Relaxed structures: amorphous In66Hf25Si9 oxide

A learned potential made each cell by melting and quenching, and DFT then relaxed it at 0 K.

A cell of the glass, with its volume free (Hf9In24O60Si3), relaxed in r2SCAN+rVV10:
96
Lattice="10.8174 0 0 0 10.8174 0 0 0 10.8174" pbc="T T T"
In 8.658 7.563 0.01
O 9.815 0.513 0.447
Hf 7.756 0.706 0.436
O 5.155 5.164 0.474
O 4.759 8.2 0.637
O 10.331 3.275 0.89
O 7.827 4.457 1.088
Hf 2.844 9.165 1.175
O 8.035 9.549 1.198
O 5.96 10.786 1.151
In 0.927 1.56 1.319
In 3.372 4.21 1.451
O 7.226 7.171 1.54
O 10.213 7.711 1.517
O 1.229 10.29 1.51
O 2.991 2.184 1.666
Si 8.946 3.461 1.748
In 10.042 9.719 1.945
O 8.249 1.996 2.042
Hf 6.207 8.847 2.136
O 1.486 4.791 2.204
In 4.52 1.003 2.322
In 6.286 5.528 2.32
In 0.781 6.676 2.584
O 2.47 7.777 2.622
O 4.057 9.832 2.733
O 4.474 4.769 3.08
O 9.448 4.126 3.171
O 0.675 1.723 3.46
O 5.846 1.839 3.614
In 0.634 3.739 3.733
O 5.65 7.51 3.665
O 9.454 10.62 3.675
In 7.717 0.884 3.896
O 6.783 9.812 3.85
O 6.817 4.865 4.31
O 8.58 7.555 4.383
In 3.026 8.791 4.408
O 0.135 6.168 4.548
In 8.779 5.487 4.63
O 1.041 9.387 4.724
In 4.647 5.826 4.865
In 0.057 0.402 5.062
Hf 6.897 8.274 5.212
In 6.057 3.052 5.294
O 2.946 6.898 5.283
O 1.728 3.897 5.444
O 8.043 2.208 5.5
In 10.262 8.215 5.499
O 4.175 9.975 5.58
O 4.522 4.142 6.131
O 5.768 6.947 6.19
O 0.032 2.109 6.445
O 9.302 4.649 6.401
In 1.614 5.896 6.417
O 9.673 9.99 6.398
O 5.593 1.335 6.541
Si 5.15 10.583 6.646
Si 1.45 2.873 6.711
O 6.565 9.713 6.702
O 2.595 1.832 7.116
O 8.22 7.563 7.068
O 0.181 7.201 7.202
Hf 8.921 2.768 7.309
O 1.57 4.091 7.858
In 3.755 3.92 8.032
In 8.34 9.61 8.031
O 7.094 3.435 8.061
In 9.408 5.898 8.069
In 6.384 6.951 8.126
O 4.588 10.578 8.204
O 9.007 1 8.336
O 2.439 6.61 8.377
In 6.081 1.679 8.595
O 9.803 3.815 8.789
O 5.119 5.306 8.83
O 1.469 9.944 8.755
O 4.641 7.963 8.86
In 2.853 0.826 9.028
Hf 0.957 7.931 9.056
O 4.294 2.438 9.323
In 10.653 0.274 9.356
O 9.887 8.93 9.448
O 6.933 0.004 9.463
O 7.799 5.872 9.466
O 7.122 8.402 9.527
O 10.602 6.33 9.806
Hf 5.333 9.525 9.885
O 1.202 1.851 9.988
In 0.606 4.187 9.997
Hf 3.762 6.547 10
Hf 6.65 4.342 10.069
O 2.597 4.797 10.396
O 6.897 2.412 10.522
O 2.186 7.743 10.676
O 3.647 10.506 10.658

A cell of the glass, with its volume free (Hf9In24O62Si4), relaxed in r2SCAN+rVV10:
99
Lattice="10.9598 0 0 0 10.9598 0 0 0 10.9598" pbc="T T T"
O 10.143 0.218 0.108
O 5.117 1.237 0.202
Hf 5.074 6.471 0.304
O 7.462 10.758 0.346
In 1.354 3.008 0.363
Hf 7.907 4.426 0.516
In 7.497 8.319 0.524
O 10.205 6.846 0.772
O 1.413 9.145 0.797
O 7.084 6.284 0.949
In 4.802 3.273 1.021
O 1.301 4.946 1.005
O 3.861 8.095 1.112
In 4.759 10.247 1.081
Si 8.871 10.848 1.091
O 4.227 5.237 1.648
In 0.944 0.067 1.69
O 6.765 3.153 1.7
O 9.432 4.223 1.737
O 9.146 9.339 1.658
O 0.631 2.03 2.024
O 2.997 0.214 2.136
O 6.211 9.158 2.075
O 8.872 0.777 2.475
In 10.604 5.912 2.536
In 2.359 8.501 2.69
O 3.64 2.787 2.81
In 2.627 4.978 2.9
O 5.255 0.622 3.045
Si 3.717 1.198 3.226
In 6.976 1.822 3.305
In 10.176 2.831 3.254
O 1.557 6.756 3.281
O 0.29 9.887 3.348
O 0.682 4.329 3.644
O 3.786 9.392 3.898
Hf 5.993 9.397 4.046
Hf 9.387 10.245 4.022
O 8.327 3.171 4.079
O 8.069 8.721 4.211
O 5.506 7.536 4.449
O 9.736 6.074 4.486
O 7.258 0.12 4.597
O 4.164 5.144 4.632
O 3.251 1.197 4.795
O 10.132 1.249 4.799
Si 5.239 6.21 5.294
O 6.771 5.604 5.363
O 5.794 2.504 5.481
In 3.824 3.236 5.551
In 0.386 5.251 5.551
In 8.32 7.135 5.553
In 3.108 10.224 5.685
In 7.536 3.758 5.801
O 1.84 3.645 5.869
O 1.288 9.752 6.215
O 9.317 10.386 6.219
Si 9.591 1.031 6.309
O 5.099 10.014 6.252
In 6.384 0.72 6.563
O 1.569 6.607 6.613
O 8.255 1.883 6.794
O 4.717 6.59 6.812
O 9.937 7.749 6.92
O 10.223 4.16 7.008
O 7.168 8.073 7.03
Hf 0.802 8.327 7.432
O 3.886 4.168 7.525
O 10.526 1.469 7.561
In 1.202 3.133 7.71
O 7.406 4.23 7.804
Hf 3.011 6.006 7.941
In 5.358 8.467 7.935
In 8.657 9.18 7.956
O 3.127 8.295 8.052
O 2.125 1.256 8.207
O 7.102 10.629 8.267
O 5.24 1.742 8.413
Hf 9.147 3.455 8.572
In 5.561 3.861 8.609
O 1.531 4.843 8.822
O 10.904 9.789 8.773
Hf 0.368 0.683 9.3
O 0.992 7.504 9.448
Hf 3.571 1.179 9.642
O 10.926 2.725 9.672
In 6.776 1.002 9.818
O 3.716 6.341 9.785
O 9.24 4.939 9.875
O 8.767 8.489 9.885
O 3.938 10.195 10.041
O 7.944 2.678 10.062
O 5.821 8.041 10.051
In 2.833 8.396 10.198
In 0.242 5.679 10.261
O 3.296 2.999 10.505
O 5.852 4.586 10.479
O 1.775 0.829 10.721
In 10.571 8.662 10.813

A cell of the glass, with its volume free (Hf9In24O60Si3), relaxed in r2SCAN+rVV10:
96
Lattice="10.7019 0 0 0 10.7019 0 0 0 10.7019" pbc="T T T"
O 2.436 5.724 0.031
O 2.365 0.061 0.145
In 6.547 7.273 0.055
O 9.806 3.499 0.438
Hf 8.638 1.66 0.716
O 7.726 10.508 0.674
O 4.72 7.884 1.001
O 6.937 5.305 1.079
Hf 0.83 10.192 1.198
Hf 5.747 0.344 1.429
In 5.454 3.668 1.351
Si 2.609 4.987 1.498
O 1.676 8.302 1.517
O 10.492 1.404 1.575
O 2.117 3.407 1.643
O 6.88 2.028 1.76
O 7.673 7.654 1.779
O 4.098 5.254 2.078
O 9.683 5.62 2.133
O 4.45 1.695 2.165
Hf 0.073 3.872 2.181
O 10.039 9.328 2.465
O 1.473 5.541 2.572
In 0.149 7.318 2.7
Hf 7.795 5.882 2.941
O 6.084 9.719 2.881
In 4.33 7.473 3.021
O 1.555 0.29 3.057
Hf 8.118 9.156 3.072
In 2.813 2.011 3.33
O 6.438 4.121 3.315
O 8.351 0.518 3.376
O 9.233 3.246 3.371
In 10.309 1.085 3.667
In 7.17 2.213 3.923
O 6.18 6.876 3.904
O 8.839 7.441 4.023
O 3.729 9.128 4.07
O 0.914 2.999 4.165
O 3.865 3.576 4.533
O 0.88 7.96 4.502
In 5.33 5.108 4.784
In 1.885 9.797 4.773
O 3.611 6.378 4.878
In 5.425 9.967 4.929
O 8.054 5.167 5.044
O 5.745 1.286 5.138
In 2.18 4.778 5.156
O 0.173 5.432 5.229
O 2.845 1.004 5.315
O 7.536 9.363 5.258
Hf 9.518 3.888 5.384
O 10.67 0.329 5.546
O 8.387 2.185 5.669
In 7.592 7.271 5.787
In 4.307 2.315 6.26
Hf 0.416 7.205 6.297
In 8.521 0.237 6.44
In 1.241 1.808 6.458
O 6 6.137 6.569
O 1.755 8.846 6.661
O 5.049 8.922 6.685
O 2.588 3.469 6.888
In 3.551 7.535 6.915
O 1.961 6.08 6.996
O 10.413 3.167 7.087
O 9.204 6.936 7.109
O 5.684 3.725 7.458
O 9.521 9.66 7.738
O 4.302 1.207 8.022
Si 5.696 5.299 7.955
O 7.11 0.347 8.124
O 1.313 0.97 8.362
O 4.226 5.909 8.358
O 0.475 7.497 8.521
In 0.965 9.633 8.524
In 5.093 9.913 8.526
In 2.482 4.797 8.649
Si 9.695 6.857 8.727
In 6.062 2.107 8.934
O 3.219 8.716 8.864
In 10.585 2.584 9.097
O 9.84 5.276 9.061
O 6.726 5.687 9.127
O 6.596 8.792 9.399
Hf 8.461 9.774 9.476
O 9.248 1.106 9.603
O 1.7 3.263 9.686
In 3.096 1.659 9.828
O 8.76 7.615 9.783
O 7.478 2.903 10.149
O 4.573 3.206 10.194
O 5.111 0.426 10.29
In 8.297 4.774 10.287
O 10.457 9.646 10.304
In 2.935 7.814 10.659

A cell of the glass, with its volume free (Hf10In24O62Si3), relaxed in r2SCAN+rVV10:
99
Lattice="10.8871 0 0 0 10.8871 0 0 0 10.8871" pbc="T T T"
In 2.667 3.916 0.011
O 0.193 7.335 0.001
In 0.241 0.824 0.091
O 5.868 6.538 0.45
In 8.081 9.486 0.506
O 1.93 2.113 0.594
Hf 9.265 6.429 0.574
O 2.638 8.859 0.974
O 2.409 5.661 1.097
O 4.961 1.392 1.199
In 3.079 0.417 1.26
Si 8.245 1.427 1.272
O 5.136 4.175 1.451
In 0.392 8.87 1.49
O 9.792 1.807 1.613
O 7.466 2.821 1.626
O 10.424 5.079 1.591
O 9.184 8.147 1.852
O 0.925 10.844 1.914
O 7.839 0.078 2.12
O 7.91 5.812 2.232
In 5.774 5.933 2.482
In 9.01 3.959 2.659
In 5.585 2.626 2.8
In 0.983 5.736 2.889
In 3.265 8.64 3.043
O 3.684 10.611 3.101
O 1.272 7.892 3.216
In 0.095 1.209 3.455
O 4.349 6.995 3.469
O 6.775 8.768 3.579
In 8.416 7.361 3.733
O 2.232 4.64 4.049
O 1.944 1.737 4.104
O 10.396 3.276 4.053
O 5.409 4.453 4.144
O 6.257 1.283 4.183
Hf 7.587 10.577 4.16
O 10.262 6.532 4.295
O 7.758 3.703 4.402
O 9.233 0.854 4.614
O 6.792 6.388 4.809
O 9.171 9.099 4.831
In 3.723 5.639 4.948
O 0.904 10.179 4.856
In 2.961 0.136 5.095
Hf 0.219 8.235 5.116
Si 6.817 4.773 5.298
O 3.763 9.03 5.274
In 5.756 8.218 5.424
In 2.01 3.16 5.548
Hf 9.327 3.257 5.84
O 6.53 10.243 5.879
O 3.818 1.87 5.951
O 1.665 7.061 6.027
In 5.832 1.706 6.258
O 8.227 4.999 6.294
In 10.179 10.797 6.323
O 4.517 6.771 6.505
O 10.871 1.849 6.598
O 0.341 4.249 6.593
O 5.819 4.209 6.563
O 7.874 2.053 6.67
O 2.937 4.693 6.902
O 10.809 8.958 7.053
In 3.106 8.286 7.205
O 2.995 10.343 7.472
Hf 1.045 5.871 7.611
O 6.46 8.074 7.655
In 7.199 9.913 7.82
Hf 4.649 5.199 7.921
O 9.307 3.539 8.071
O 8.985 10.819 8.125
O 6.241 0.813 8.241
O 10.169 6.561 8.202
Hf 0.46 2.9 8.336
In 8.46 5.466 8.314
O 2.111 1.787 8.473
Hf 8.267 1.874 8.706
O 1.739 7.564 8.685
Si 2.519 0.246 8.815
O 6.451 5.666 8.871
O 4.19 7.08 9.105
In 10.712 8.675 9.103
O 1.336 4.548 9.201
O 1.209 10.416 9.475
O 10.174 1.952 9.615
O 6.731 2.853 9.623
O 4.357 4.259 9.693
Hf 6.105 7.628 9.671
O 3.649 0.197 10
O 8.218 7.691 10.089
In 5.63 0.869 10.22
O 6.266 9.588 10.29
O 8.325 4.961 10.483
In 2.537 7.2 10.597
O 7.925 0.867 10.662
Hf 6.285 4.452 10.674
O 10.033 9.857 10.817

A cell of the glass, with its volume free (Hf9In24O60Si3), relaxed in r2SCAN+rVV10:
96
Lattice="10.7605 0 0 0 10.7605 0 0 0 10.7605" pbc="T T T"
O 8.739 0.905 0.065
O 3.143 4.808 0.249
In 0.327 7.079 0.202
Hf 7.203 7.845 0.406
O 0.109 3.069 0.595
O 5.219 7.541 0.566
O 5.799 1.388 0.908
O 3.641 10.162 0.968
O 2.864 2.01 1.072
O 8.327 3.56 1.099
O 5.464 4.763 1.19
O 0.078 10.669 1.518
In 3.523 8.166 1.605
O 8.149 9.203 1.81
O 10.225 6.271 1.903
Hf 6.493 3.145 1.965
O 7.624 6.687 1.978
O 1.391 8.063 2.041
In 1.095 1.784 2.093
In 3.406 4.121 2.238
In 8.853 0.387 2.344
Hf 4.327 0.761 2.321
In 9.864 4.209 2.428
O 3.433 6.251 2.644
O 1.274 4.187 2.755
O 4.727 2.609 2.884
In 5.688 6.256 2.859
Hf 8.981 7.754 3.049
O 5.235 8.306 3.028
O 7.328 1.566 3.116
O 10.112 2.074 3.152
In 1.387 6.26 3.299
In 0.896 9.701 3.287
O 2.378 0.494 3.373
O 6.616 4.452 3.539
O 9.619 9.728 3.998
O 4.972 0.03 4.149
O 10.418 6.997 4.386
O 3.482 4.021 4.454
O 9.414 4.501 4.498
O 7.755 7.325 4.545
In 5.968 8.58 4.913
In 6.625 1.093 5.043
O 1.839 8.937 4.986
In 10.102 2.641 5.19
O 5.256 6.399 5.21
In 5.545 4.294 5.285
O 2.004 5.95 5.379
In 3.21 10.489 5.366
Si 2.451 4.356 5.648
O 8.522 1.476 5.82
Hf 8.707 6.009 5.782
O 7.226 9.944 5.896
O 1.215 3.351 5.974
O 0.211 0.728 6.052
O 5.605 2.457 6.147
In 0.745 7.545 6.165
Hf 9.29 10.355 6.15
O 4.456 8.929 6.35
O 7.439 4.547 6.462
O 9.64 8.297 6.569
In 3.865 6.728 6.702
O 3.117 1.137 6.781
O 3.467 4.522 6.937
O 10.335 5.649 7.08
O 7.676 6.698 7.49
In 1.28 1.674 7.572
O 2.117 7.441 7.712
In 4.462 2.579 7.816
O 9.179 10.339 8.231
In 5.087 9.293 8.321
In 8.465 8.346 8.362
O 10.714 3.246 8.521
Hf 7.151 4.861 8.476
Si 10.444 4.887 8.485
O 4.728 7.166 8.534
O 5.016 0.692 8.864
O 5.253 4.37 8.859
O 3.112 9.571 8.938
O 2.787 2.485 8.992
O 7.464 2.745 9.142
Si 2.275 8.208 9.147
O 9.045 4.83 9.329
O 0.956 0.788 9.499
O 0.746 5.52 9.539
O 0.765 8.623 9.606
O 6.805 9.34 9.559
In 6.788 0.792 9.921
O 6.85 6.211 9.98
In 3.035 0.612 10.074
In 10.259 10.249 10.141
Hf 9.186 2.841 10.178
In 1.728 3.669 10.235
Hf 4.689 5.884 10.212
O 9.169 8.052 10.333
O 2.757 7.283 10.4

A cell of the glass, with its volume free (Hf9In24O62Si4), relaxed in r2SCAN+rVV10:
99
Lattice="10.8742 0 0 0 10.8742 0 0 0 10.8742" pbc="T T T"
O 4.09 4.731 0.066
O 3.394 2.215 0.165
Si 4.76 6.193 0.315
O 9.373 1.798 0.488
O 0.972 3.176 0.505
Si 10.728 4.373 0.487
Hf 8.901 8.536 0.58
In 5.278 3.012 0.701
In 5.811 10.477 0.935
In 1.825 6.945 1.146
O 1.686 9.077 1.199
O 6.605 1.451 1.318
Hf 1.757 1.475 1.702
O 10.602 7.507 1.847
O 10.208 4.607 2.017
O 4.935 6.224 1.974
O 7.889 7.494 2.002
O 5.354 8.961 2.24
In 8.625 1.444 2.278
O 3.592 0.523 2.379
O 8.719 10.119 2.389
O 1.885 5.357 2.484
O 5.205 3.553 2.72
O 0.042 2.039 2.84
O 2.478 2.951 2.96
In 9.263 6.24 3.076
Hf 6.223 7.3 3.153
O 2.528 7.819 3.171
Hf 0.74 8.713 3.266
In 3.69 9.524 3.344
O 1.152 10.672 3.333
In 3.71 5.052 3.415
Hf 0.702 3.955 3.483
In 4.177 2.011 3.775
O 7.368 5.661 3.771
Si 8.549 9.431 3.859
O 8.18 2.458 3.965
O 9.638 8.238 4.143
O 7.092 8.899 4.283
In 6.658 3.835 4.461
O 10.371 5.309 4.607
In 0.248 1.005 4.863
O 5.149 7.124 4.897
O 5.76 1.479 4.966
O 9.045 10.523 4.981
O 4.732 4.285 5.157
O 0.774 3.004 5.253
O 2.391 5.242 5.291
O 1.036 8.318 5.254
O 4.272 9.784 5.312
O 3.086 1.668 5.592
In 7.743 1.27 5.749
In 0.749 6.315 5.977
In 5.984 8.667 6.135
O 9.701 1.786 6.268
Hf 4.551 0.617 6.476
O 7.301 3.284 6.522
In 4.123 5.929 6.457
In 9.784 9.04 6.586
O 0.603 10.606 6.601
In 2.212 3.338 6.683
In 9.428 3.847 6.82
O 6.536 10.698 6.833
In 1.93 9.046 7.084
O 7.915 8.232 7.154
O 0.429 4.78 7.454
O 3.248 7.499 7.492
O 5.87 5.689 7.597
O 0.107 7.599 7.566
O 3.447 10.348 7.788
O 8.584 5.494 7.875
In 5.716 3.644 8.024
O 3.452 4.361 8.039
In 10.718 1.056 8.104
O 4.697 1.853 8.073
O 9.309 10.35 8.197
O 5.879 8.521 8.366
O 1.709 2.128 8.468
O 9.661 2.717 8.621
Hf 7.189 6.802 8.613
Hf 7.399 10.171 8.68
In 10.313 6.07 8.944
O 7.3 1.152 9.151
In 3.954 8.569 9.23
In 3.25 0.862 9.406
O 1.777 9.092 9.395
In 2.442 3.85 9.876
O 8.831 7.321 9.886
Hf 8.311 2.659 10.014
O 6.516 3.659 9.996
O 4.487 10.301 10.291
O 9.429 4.506 10.434
O 6.069 6.584 10.367
O 0.862 5.557 10.592
O 7.385 9.587 10.67
Si 1.093 9.737 10.711
O 1.485 0.45 10.794
O 3.546 7.231 10.825
O 10.375 9.627 10.751
